Relaxed structures: Pnma Ni2Ge(001) on P63/mmc La(0001)

4 cells of Ni2Ge(001) on 6 of La(0001), with [010] along [11-20]; the film is strained by −1.0% and −3.6% in the plane and +2.4% along its normal. The learned potential PET-MAD placed the film on the substrate, for up to three pairs of terminations. DFT then relaxed up to 6 Å on each side of the interface, with the rest of the substrate held and the rest of the film rigid, and the same atoms of each slab alone.

The interface (32 Ge, 24 La and 64 Ni atoms), relaxed in r2SCAN+rVV10:
120
Lattice="3.7503 0 0 0 19.487 0 0 0 38.4" pbc="T T F"
La 0.004 2.159 7.062
La 1.879 5.407 7.062
La 0.004 8.655 7.062
La 1.879 11.903 7.062
La 0.004 15.15 7.062
La 1.879 18.398 7.062
La 1.887 3.236 9.83
La 0.012 6.484 9.83
La 1.887 9.732 9.83
La 0.012 12.98 9.83
La 1.887 16.228 9.83
La 0.012 19.475 9.83
La 0.072 2.696 12.681
La 0.259 8.911 12.719
La 1.853 12.459 12.655
La 1.738 18.678 12.703
La 2.363 5.68 13.141
La 3.333 15.466 13.162
La 2.769 0.759 15.274
La 2.863 10.501 15.253
La 0.87 3.712 16.133
La 1.014 13.456 16.122
La 0.944 17.305 16.249
La 0.939 7.566 16.271
Ni 2.829 9.351 17.742
Ni 2.809 19.095 17.748
Ni 2.794 4.689 17.791
Ni 2.842 14.43 17.786
Ni 2.812 2.262 18.086
Ni 2.825 12.005 18.077
Ge 0.936 0.929 18.239
Ge 0.952 10.673 18.225
Ni 2.811 7.075 18.397
Ni 2.824 16.818 18.386
Ge 0.932 5.795 18.866
Ge 0.953 15.538 18.855
Ni 0.94 3.487 19.202
Ni 0.945 8.519 19.244
Ni 0.947 13.228 19.197
Ni 0.942 18.255 19.241
Ni 2.82 10.227 20.049
Ni 2.818 0.479 20.056
Ni 2.813 5.163 20.224
Ni 2.823 14.91 20.218
Ge 2.817 2.864 20.494
Ge 2.821 12.609 20.489
Ge 2.818 7.934 20.596
Ge 2.819 17.669 20.591
Ni 0.94 6.574 21.233
Ni 0.945 16.316 21.231
Ni 0.943 1.677 21.28
Ni 0.945 11.422 21.281
Ni 0.943 4.108 21.798
Ni 0.942 8.994 21.84
Ni 0.944 13.853 21.793
Ni 0.945 18.736 21.834
Ge 2.819 0.511 22.488
Ge 2.818 5.361 22.541
Ge 2.818 10.26 22.485
Ge 2.819 15.105 22.538
Ni 2.818 2.804 22.928
Ni 2.819 12.551 22.927
Ni 2.817 7.654 22.955
Ni 2.82 17.398 22.954
Ni 0.943 1.1 23.796
Ni 0.943 5.972 23.796
Ni 0.943 10.844 23.796
Ni 0.943 15.716 23.796
Ge 0.944 3.394 24.221
Ge 0.944 8.265 24.221
Ge 0.944 13.137 24.221
Ge 0.944 18.009 24.221
Ni 2.818 4.649 24.913
Ni 2.818 9.52 24.913
Ni 2.818 14.392 24.913
Ni 2.818 19.264 24.913
Ni 2.819 2.212 25.496
Ni 2.819 7.084 25.496
Ni 2.819 11.956 25.496
Ni 2.819 16.828 25.496
Ge 0.944 0.958 26.19
Ge 0.944 5.83 26.19
Ge 0.944 10.701 26.19
Ge 0.944 15.573 26.19
Ni 0.943 3.539 26.591
Ni 0.943 8.411 26.591
Ni 0.943 13.283 26.591
Ni 0.943 18.155 26.591
Ni 2.819 0.343 27.489
Ni 2.819 5.215 27.489
Ni 2.819 10.087 27.489
Ni 2.819 14.958 27.489
Ge 2.819 2.901 27.88
Ge 2.819 7.772 27.88
Ge 2.819 12.644 27.88
Ge 2.819 17.516 27.88
Ni 0.944 1.661 28.589
Ni 0.944 6.533 28.589
Ni 0.944 11.404 28.589
Ni 0.944 16.276 28.589
Ni 0.945 4.097 29.06
Ni 0.945 8.969 29.06
Ni 0.945 13.841 29.06
Ni 0.945 18.712 29.06
Ge 2.82 0.37 29.945
Ge 2.82 5.242 29.945
Ge 2.82 10.114 29.945
Ge 2.82 14.986 29.945
Ni 2.82 2.722 30.277
Ni 2.82 7.594 30.277
Ni 2.82 12.466 30.277
Ni 2.82 17.338 30.277
Ni 0.945 1.126 31.053
Ni 0.945 5.997 31.053
Ni 0.945 10.869 31.053
Ni 0.945 15.741 31.053
Ge 0.946 3.55 31.498
Ge 0.946 8.422 31.498
Ge 0.946 13.293 31.498
Ge 0.946 18.165 31.498

The strained slab of Pnma Ni2Ge(001) alone (32 Ge and 64 Ni atoms), relaxed in r2SCAN+rVV10:
96
Lattice="3.7503 0 0 0 19.487 0 0 0 26.88" pbc="T T F"
Ni 2.845 4.502 6.637
Ni 2.845 9.374 6.636
Ni 2.845 14.245 6.635
Ni 2.844 19.117 6.635
Ni 2.845 2.208 7.052
Ni 2.845 7.08 7.053
Ni 2.845 11.952 7.052
Ni 2.845 16.824 7.052
Ge 0.969 0.906 7.195
Ge 0.97 5.779 7.206
Ge 0.97 10.651 7.198
Ge 0.969 15.522 7.195
Ni 0.97 3.543 7.969
Ni 0.97 8.417 7.969
Ni 0.97 13.289 7.969
Ni 0.969 18.16 7.968
Ni 2.846 0.382 8.906
Ni 2.846 5.253 8.907
Ni 2.846 10.127 8.906
Ni 2.845 14.998 8.906
Ge 2.845 2.922 9.273
Ge 2.845 7.796 9.273
Ge 2.845 12.667 9.273
Ge 2.844 17.538 9.272
Ni 0.97 1.68 10.015
Ni 0.97 6.552 10.013
Ni 0.97 11.424 10.014
Ni 0.969 16.296 10.015
Ni 0.969 4.11 10.52
Ni 0.969 8.982 10.52
Ni 0.969 13.854 10.52
Ni 0.969 18.725 10.519
Ge 2.844 0.503 11.253
Ge 2.844 5.376 11.254
Ge 2.844 10.248 11.253
Ge 2.844 15.119 11.253
Ni 2.844 2.812 11.683
Ni 2.844 7.684 11.683
Ni 2.844 12.556 11.683
Ni 2.844 17.428 11.683
Ni 0.968 1.13 12.526
Ni 0.968 6.002 12.526
Ni 0.968 10.873 12.526
Ni 0.968 15.745 12.526
Ge 0.969 3.423 12.951
Ge 0.969 8.295 12.951
Ge 0.969 13.167 12.951
Ge 0.969 18.038 12.951
Ni 2.843 4.678 13.643
Ni 2.843 9.55 13.643
Ni 2.843 14.422 13.643
Ni 2.843 19.293 13.643
Ni 2.844 2.242 14.226
Ni 2.844 7.114 14.226
Ni 2.844 11.985 14.226
Ni 2.844 16.857 14.226
Ge 0.969 0.988 14.92
Ge 0.969 5.859 14.92
Ge 0.969 10.731 14.92
Ge 0.969 15.603 14.92
Ni 0.968 3.569 15.321
Ni 0.968 8.441 15.321
Ni 0.968 13.312 15.321
Ni 0.968 18.184 15.321
Ni 2.844 0.373 16.22
Ni 2.844 5.244 16.22
Ni 2.844 10.116 16.22
Ni 2.844 14.988 16.22
Ge 2.844 2.93 16.61
Ge 2.844 7.802 16.61
Ge 2.844 12.674 16.61
Ge 2.844 17.546 16.61
Ni 0.969 1.69 17.319
Ni 0.969 6.562 17.319
Ni 0.969 11.434 17.319
Ni 0.969 16.306 17.319
Ni 0.97 4.127 17.79
Ni 0.97 8.998 17.79
Ni 0.97 13.87 17.79
Ni 0.97 18.742 17.79
Ge 2.844 0.4 18.675
Ge 2.844 5.271 18.675
Ge 2.844 10.143 18.675
Ge 2.844 15.015 18.675
Ni 2.845 2.752 19.007
Ni 2.845 7.624 19.007
Ni 2.845 12.495 19.007
Ni 2.845 17.367 19.007
Ni 0.969 1.155 19.783
Ni 0.969 6.027 19.783
Ni 0.969 10.899 19.783
Ni 0.969 15.77 19.783
Ge 0.971 3.579 20.228
Ge 0.971 8.451 20.228
Ge 0.971 13.323 20.228
Ge 0.971 18.195 20.228

The interface (32 Ge, 24 La and 64 Ni atoms), relaxed in r2SCAN+rVV10:
120
Lattice="3.7503 0 0 0 19.487 0 0 0 38.4" pbc="T T F"
La 0.004 2.159 7.112
La 1.879 5.407 7.112
La 0.004 8.655 7.112
La 1.879 11.903 7.112
La 0.004 15.15 7.112
La 1.879 18.398 7.112
La 1.887 3.236 9.88
La 0.012 6.484 9.88
La 1.887 9.732 9.88
La 0.012 12.98 9.88
La 1.887 16.228 9.88
La 0.012 19.475 9.88
La 1.842 0.869 12.846
La 0.044 10.62 12.841
La 0.168 4.074 12.874
La 1.723 7.272 12.892
La 1.713 13.822 12.879
La 0.174 17.027 12.889
La 2.054 9.846 15.939
La 3.552 0.106 15.974
La 2.573 3.292 16.174
La 3.029 6.645 16.168
La 3.082 12.999 16.173
La 2.636 16.364 16.166
Ni 1.185 1.053 17.842
Ni 0.727 10.797 17.837
Ni 0.896 5.58 17.904
Ni 1.012 15.322 17.905
Ge 0.949 8.065 18.24
Ge 0.975 17.814 18.23
Ge 0.837 3.242 18.49
Ge 1.075 12.985 18.49
Ni 2.8 9.339 19.008
Ni 2.871 19.081 19.019
Ni 2.751 4.477 19.233
Ni 2.912 14.22 19.233
Ni 2.833 6.913 19.479
Ni 2.835 16.655 19.466
Ni 2.818 2.049 19.649
Ni 2.85 11.793 19.652
Ge 0.942 0.737 20.262
Ge 0.932 5.704 20.336
Ge 0.976 10.48 20.258
Ge 0.985 15.45 20.334
Ni 0.966 8.18 20.713
Ni 0.953 17.919 20.709
Ni 0.939 3.376 20.831
Ni 0.979 13.123 20.83
Ni 2.812 0.195 21.59
Ni 2.855 9.94 21.587
Ni 2.813 5.072 21.653
Ni 2.856 14.816 21.651
Ge 2.819 2.743 22.043
Ge 2.834 7.637 22.009
Ge 2.849 12.486 22.043
Ge 2.834 17.379 22.008
Ni 0.942 1.507 22.748
Ni 0.95 6.396 22.746
Ni 0.975 11.251 22.748
Ni 0.968 16.138 22.744
Ni 0.959 3.948 23.328
Ni 0.959 8.822 23.277
Ni 0.958 13.691 23.328
Ni 0.957 18.565 23.276
Ge 2.833 0.327 24.013
Ge 2.833 5.199 24.013
Ge 2.833 10.071 24.013
Ge 2.833 14.942 24.013
Ni 2.834 2.62 24.439
Ni 2.834 7.491 24.439
Ni 2.834 12.363 24.439
Ni 2.834 17.235 24.439
Ni 0.958 0.956 25.287
Ni 0.958 5.828 25.287
Ni 0.958 10.699 25.287
Ni 0.958 15.571 25.287
Ge 0.958 3.249 25.712
Ge 0.958 8.121 25.712
Ge 0.958 12.992 25.712
Ge 0.958 17.864 25.712
Ni 2.833 4.504 26.405
Ni 2.833 9.376 26.405
Ni 2.833 14.248 26.405
Ni 2.833 19.119 26.405
Ni 2.834 2.053 26.935
Ni 2.834 6.925 26.935
Ni 2.834 11.797 26.935
Ni 2.834 16.669 26.935
Ge 0.959 0.835 27.712
Ge 0.959 5.707 27.712
Ge 0.959 10.579 27.712
Ge 0.959 15.45 27.712
Ni 0.959 3.404 28.065
Ni 0.959 8.275 28.065
Ni 0.959 13.147 28.065
Ni 0.959 18.019 28.065
Ni 2.834 0.215 28.983
Ni 2.834 5.087 28.983
Ni 2.834 9.958 28.983
Ni 2.834 14.83 28.983
Ge 2.834 2.721 29.299
Ge 2.834 7.593 29.299
Ge 2.834 12.465 29.299
Ge 2.834 17.336 29.299
Ni 0.959 1.496 30.265
Ni 0.959 6.367 30.265
Ni 0.959 11.239 30.265
Ni 0.959 16.111 30.265
Ni 0.959 3.956 30.52
Ni 0.959 8.828 30.52
Ni 0.959 13.7 30.52
Ni 0.959 18.571 30.52
Ge 2.836 0.263 31.457
Ge 2.836 5.135 31.457
Ge 2.836 10.007 31.457
Ge 2.836 14.878 31.457
Ni 2.836 2.652 31.556
Ni 2.836 7.524 31.556
Ni 2.836 12.396 31.556
Ni 2.836 17.267 31.556

The strained slab of Pnma Ni2Ge(001) alone (32 Ge and 64 Ni atoms), relaxed in r2SCAN+rVV10:
96
Lattice="3.7503 0 0 0 19.487 0 0 0 26.88" pbc="T T F"
Ni 0.953 0.782 6.727
Ni 0.953 5.653 6.727
Ni 0.953 10.525 6.727
Ni 0.953 15.397 6.727
Ge 0.953 3.156 6.812
Ge 0.953 8.028 6.812
Ge 0.953 12.899 6.812
Ge 0.953 17.771 6.811
Ni 2.828 4.354 7.748
Ni 2.828 9.226 7.748
Ni 2.828 14.098 7.748
Ni 2.828 18.969 7.748
Ni 2.828 1.948 7.992
Ni 2.828 6.82 7.989
Ni 2.828 11.691 7.992
Ni 2.828 16.563 7.989
Ge 0.953 0.689 8.983
Ge 0.953 5.562 8.983
Ge 0.953 10.433 8.983
Ge 0.953 15.305 8.983
Ni 0.953 3.188 9.304
Ni 0.953 8.059 9.303
Ni 0.953 12.932 9.304
Ni 0.953 17.802 9.303
Ni 2.828 -0.001 10.213
Ni 2.828 4.871 10.213
Ni 2.828 9.742 10.213
Ni 2.828 14.614 10.213
Ge 2.828 2.576 10.59
Ge 2.828 7.448 10.59
Ge 2.828 12.319 10.59
Ge 2.828 17.191 10.59
Ni 0.953 1.351 11.325
Ni 0.953 6.223 11.325
Ni 0.953 11.094 11.325
Ni 0.953 15.966 11.325
Ni 0.953 3.778 11.879
Ni 0.953 8.65 11.879
Ni 0.953 13.522 11.879
Ni 0.953 18.393 11.879
Ge 2.828 0.156 12.595
Ge 2.828 5.027 12.595
Ge 2.828 9.899 12.595
Ge 2.828 14.771 12.595
Ni 2.829 2.448 13.021
Ni 2.829 7.32 13.021
Ni 2.829 12.191 13.021
Ni 2.829 17.063 13.021
Ni 0.953 0.784 13.869
Ni 0.953 5.656 13.869
Ni 0.953 10.528 13.869
Ni 0.953 15.399 13.869
Ge 0.953 3.077 14.294
Ge 0.953 7.949 14.294
Ge 0.953 12.821 14.294
Ge 0.953 17.693 14.294
Ni 2.827 4.333 14.987
Ni 2.827 9.204 14.987
Ni 2.827 14.076 14.987
Ni 2.827 18.948 14.987
Ni 2.829 1.882 15.517
Ni 2.829 6.753 15.517
Ni 2.829 11.625 15.517
Ni 2.829 16.497 15.517
Ge 0.954 0.663 16.294
Ge 0.954 5.535 16.294
Ge 0.954 10.407 16.294
Ge 0.954 15.279 16.294
Ni 0.954 3.232 16.647
Ni 0.954 8.104 16.647
Ni 0.954 12.976 16.647
Ni 0.954 17.847 16.647
Ni 2.828 0.043 17.565
Ni 2.828 4.915 17.565
Ni 2.828 9.787 17.565
Ni 2.828 14.659 17.565
Ge 2.829 2.55 17.881
Ge 2.829 7.421 17.881
Ge 2.829 12.293 17.881
Ge 2.829 17.165 17.881
Ni 0.954 1.324 18.847
Ni 0.954 6.196 18.847
Ni 0.954 11.068 18.847
Ni 0.954 15.939 18.847
Ni 0.954 3.785 19.102
Ni 0.954 8.656 19.102
Ni 0.954 13.528 19.102
Ni 0.954 18.4 19.102
Ge 2.83 0.091 20.039
Ge 2.83 4.963 20.039
Ge 2.83 9.835 20.039
Ge 2.83 14.707 20.039
Ni 2.83 2.48 20.138
Ni 2.83 7.352 20.138
Ni 2.83 12.224 20.138
Ni 2.83 17.096 20.138

The interface (32 Ge, 24 La and 64 Ni atoms), relaxed in r2SCAN+rVV10:
120
Lattice="3.7503 0 0 0 19.487 0 0 0 38.4" pbc="T T F"
La 0.004 2.159 7.098
La 1.879 5.407 7.098
La 0.004 8.655 7.098
La 1.879 11.903 7.098
La 0.004 15.15 7.098
La 1.879 18.398 7.098
La 1.887 3.236 9.867
La 0.012 6.484 9.867
La 1.887 9.732 9.867
La 0.012 12.98 9.867
La 1.887 16.228 9.867
La 0.012 19.475 9.867
La 1.627 1.02 12.779
La 0.062 4.129 12.843
La 1.665 7.295 12.82
La 0.239 10.757 12.783
La 1.804 13.881 12.846
La 0.221 17.023 12.833
La 3.116 0.002 15.363
La 2.497 9.79 15.399
La 2.942 12.735 16.139
La 2.757 2.955 16.168
La 2.852 6.624 16.441
La 2.826 16.378 16.447
Ge 0.865 9.005 17.818
Ge 1.041 18.751 17.799
Ge 0.912 4.42 17.942
Ge 1.023 14.163 17.944
Ni 0.986 1.716 18.17
Ni 0.934 11.472 18.152
Ni 0.927 6.678 18.598
Ni 0.998 16.423 18.602
Ni 2.893 0.117 18.974
Ni 2.769 9.87 18.983
Ni 2.793 5.014 19.203
Ni 2.889 14.762 19.204
Ge 2.837 2.459 19.501
Ge 2.836 12.208 19.491
Ge 2.802 7.378 19.711
Ge 2.87 17.127 19.71
Ni 0.941 3.732 20.326
Ni 0.921 8.642 20.313
Ni 0.986 13.475 20.325
Ni 0.998 18.39 20.309
Ni 0.964 1.316 20.792
Ni 0.955 11.058 20.779
Ni 0.952 6.177 21.03
Ni 0.968 15.92 21.029
Ge 2.844 0.091 21.49
Ge 2.826 9.837 21.492
Ge 2.828 4.899 21.605
Ge 2.842 14.642 21.605
Ni 2.834 2.603 21.965
Ni 2.837 12.344 21.96
Ni 2.833 7.57 22.055
Ni 2.835 17.311 22.055
Ni 0.958 9.277 22.841
Ni 0.961 19.02 22.841
Ni 0.956 4.322 22.888
Ni 0.964 14.065 22.887
Ge 0.96 2.034 23.259
Ge 0.959 6.968 23.318
Ge 0.96 11.777 23.256
Ge 0.96 16.711 23.318
Ni 2.835 0.811 23.981
Ni 2.835 5.683 23.981
Ni 2.835 10.555 23.981
Ni 2.835 15.427 23.981
Ni 2.834 3.248 24.561
Ni 2.834 8.119 24.561
Ni 2.834 12.991 24.561
Ni 2.834 17.863 24.561
Ge 0.959 4.502 25.255
Ge 0.959 9.373 25.255
Ge 0.959 14.245 25.255
Ge 0.959 19.117 25.255
Ni 0.96 1.923 25.681
Ni 0.96 6.794 25.681
Ni 0.96 11.666 25.681
Ni 0.96 16.538 25.681
Ni 2.834 0.259 26.529
Ni 2.834 5.13 26.529
Ni 2.834 10.002 26.529
Ni 2.834 14.874 26.529
Ge 2.834 2.571 26.942
Ge 2.834 7.442 26.942
Ge 2.834 12.314 26.942
Ge 2.834 17.186 26.942
Ni 0.958 3.826 27.683
Ni 0.958 8.697 27.683
Ni 0.958 13.569 27.683
Ni 0.958 18.441 27.683
Ni 0.962 1.393 28.195
Ni 0.962 6.265 28.195
Ni 0.962 11.137 28.195
Ni 0.962 16.009 28.195
Ge 2.835 0.15 28.923
Ge 2.835 5.022 28.923
Ge 2.835 9.894 28.923
Ge 2.835 14.766 28.923
Ni 2.838 2.712 29.285
Ni 2.838 7.584 29.285
Ni 2.838 12.456 29.285
Ni 2.838 17.327 29.285
Ni 0.96 4.415 30.224
Ni 0.96 9.287 30.224
Ni 0.96 14.159 30.224
Ni 0.96 19.03 30.224
Ge 0.961 2.173 30.981
Ge 0.961 7.045 30.981
Ge 0.961 11.917 30.981
Ge 0.961 16.788 30.981
Ni 2.835 0.897 31.129
Ni 2.835 5.768 31.129
Ni 2.835 10.64 31.129
Ni 2.835 15.512 31.129
Ni 2.835 3.453 31.552
Ni 2.835 8.325 31.552
Ni 2.835 13.197 31.552
Ni 2.835 18.068 31.552

The strained slab of Pnma Ni2Ge(001) alone (32 Ge and 64 Ni atoms), relaxed in r2SCAN+rVV10:
96
Lattice="3.7503 0 0 0 19.487 0 0 0 26.88" pbc="T T F"
Ge 0.949 4.301 6.6
Ge 0.949 9.173 6.6
Ge 0.949 14.045 6.6
Ge 0.949 18.916 6.6
Ni 0.949 1.799 7.099
Ni 0.949 6.671 7.099
Ni 0.949 11.543 7.099
Ni 0.949 16.415 7.099
Ni 2.824 0.226 7.876
Ni 2.824 5.098 7.876
Ni 2.824 9.97 7.876
Ni 2.824 14.842 7.876
Ge 2.824 2.565 8.189
Ge 2.824 7.436 8.189
Ge 2.824 12.308 8.189
Ge 2.824 17.18 8.189
Ni 0.949 3.738 9.024
Ni 0.949 8.61 9.024
Ni 0.949 13.481 9.024
Ni 0.949 18.353 9.024
Ni 0.949 1.29 9.564
Ni 0.949 6.162 9.564
Ni 0.949 11.034 9.564
Ni 0.949 15.906 9.564
Ge 2.824 0.046 10.26
Ge 2.824 4.918 10.26
Ge 2.824 9.79 10.26
Ge 2.824 14.661 10.26
Ni 2.824 2.606 10.644
Ni 2.824 7.478 10.644
Ni 2.824 12.35 10.644
Ni 2.824 17.221 10.644
Ni 0.949 4.302 11.546
Ni 0.949 9.174 11.546
Ni 0.949 14.046 11.546
Ni 0.949 18.917 11.546
Ge 0.949 2.011 11.948
Ge 0.949 6.883 11.948
Ge 0.949 11.755 11.948
Ge 0.949 16.626 11.948
Ni 2.824 0.759 12.658
Ni 2.824 5.63 12.658
Ni 2.824 10.502 12.658
Ni 2.824 15.374 12.658
Ni 2.823 3.195 13.238
Ni 2.823 8.066 13.238
Ni 2.823 12.938 13.238
Ni 2.823 17.81 13.238
Ge 0.948 4.449 13.932
Ge 0.948 9.321 13.932
Ge 0.948 14.192 13.932
Ge 0.948 19.064 13.932
Ni 0.949 1.87 14.357
Ni 0.949 6.741 14.357
Ni 0.949 11.613 14.357
Ni 0.949 16.485 14.357
Ni 2.823 0.206 15.205
Ni 2.823 5.077 15.205
Ni 2.823 9.949 15.205
Ni 2.823 14.821 15.205
Ge 2.824 2.518 15.619
Ge 2.824 7.389 15.619
Ge 2.824 12.261 15.619
Ge 2.824 17.133 15.619
Ni 0.947 3.773 16.36
Ni 0.947 8.645 16.36
Ni 0.947 13.516 16.36
Ni 0.947 18.388 16.36
Ni 0.951 1.34 16.871
Ni 0.951 6.212 16.871
Ni 0.951 11.084 16.871
Ni 0.951 15.956 16.871
Ge 2.824 0.097 17.6
Ge 2.824 4.969 17.6
Ge 2.824 9.841 17.6
Ge 2.824 14.713 17.6
Ni 2.827 2.659 17.962
Ni 2.827 7.531 17.962
Ni 2.827 12.403 17.962
Ni 2.827 17.274 17.962
Ni 0.949 4.362 18.9
Ni 0.949 9.234 18.9
Ni 0.949 14.106 18.9
Ni 0.949 18.977 18.9
Ge 0.95 2.12 19.658
Ge 0.95 6.992 19.658
Ge 0.95 11.864 19.658
Ge 0.95 16.736 19.658
Ni 2.824 0.844 19.806
Ni 2.824 5.715 19.806
Ni 2.824 10.587 19.806
Ni 2.824 15.459 19.806
Ni 2.824 3.4 20.229
Ni 2.824 8.272 20.229
Ni 2.824 13.144 20.229
Ni 2.824 18.015 20.229
